Relaxed surfaces of ScW2 (Fd-3m)

Miller indices refer to the conventional cell with roughly a = 7.6 Å. A slab's termination, or an adsorbate's site, needn't be the most stable one. Unless it was free, the lattice is the bulk crystal's, which may come from another functional.

A (210) slab (24 Sc and 48 W atoms), relaxed in r2SCAN:
72
Lattice="9.3255 0 0 -3.1085 13.9017 0 0 0 25.1156" pbc="T T F"
W 3.986 0.33 7.689
W 8.481 0.253 7.679
Sc 3.17 12.236 7.989
Sc -0.015 5.17 8.116
W 6.299 1.33 8.35
W 6.136 11.897 8.412
W 3.078 4.831 8.536
W 0.003 8.463 8.518
Sc 6.186 4.47 8.849
Sc -0.017 11.46 8.816
W 3.909 2.408 9.166
W 8.507 2.392 9.194
W 2.235 9.396 9.223
W 7.047 9.425 9.195
Sc 1.529 0.345 9.582
Sc 4.666 7.303 9.593
W 4.635 10.411 9.928
W 1.521 3.467 9.995
W -1.517 7.011 9.98
W 1.551 13.893 10.033
Sc 1.526 6.626 10.448
Sc 4.655 13.557 10.466
W -0.793 4.515 10.849
W 3.89 4.528 10.845
W 2.323 11.449 10.849
W -2.342 11.472 10.845
Sc 6.209 2.417 11.273
Sc -0.012 9.392 11.286
W -0.012 2.065 11.719
W 6.237 5.596 11.697
W 3.115 9.012 11.681
W -0.006 12.508 11.734
Sc 3.106 1.748 12.125
Sc 6.22 8.711 12.1
W -0.778 6.633 12.541
W 3.896 6.605 12.556
W 2.332 13.525 12.575
W -2.342 13.553 12.56
Sc 1.556 4.508 12.991
Sc 4.66 11.447 13.016
W 7.751 0.659 13.419
W 4.675 4.19 13.396
W 1.56 7.65 13.381
W -1.56 11.145 13.435
Sc 7.78 3.839 13.843
Sc 1.566 10.765 13.83
W 0.773 1.728 14.271
W 5.456 1.741 14.267
W -0.769 8.709 14.267
W 3.896 8.685 14.27
Sc 6.225 6.601 14.649
Sc 0.028 13.532 14.668
W 3.142 2.789 15.12
W 0.003 6.265 15.083
W 3.071 13.147 15.136
W 6.245 9.746 15.188
Sc 3.134 5.911 15.534
Sc 6.214 12.854 15.522
W 0.753 3.848 15.95
W 5.482 3.864 15.921
W 3.832 10.732 15.92
W -0.68 10.761 15.893
Sc 7.802 1.786 16.266
Sc 1.572 8.697 16.3
W 1.585 1.425 16.58
W 1.551 11.695 16.597
W 4.744 8.261 16.704
W 7.69 4.926 16.766
Sc 4.677 1.086 17
Sc -1.615 7.921 17.127
W 0.676 5.925 17.427
W 5.507 6.003 17.437
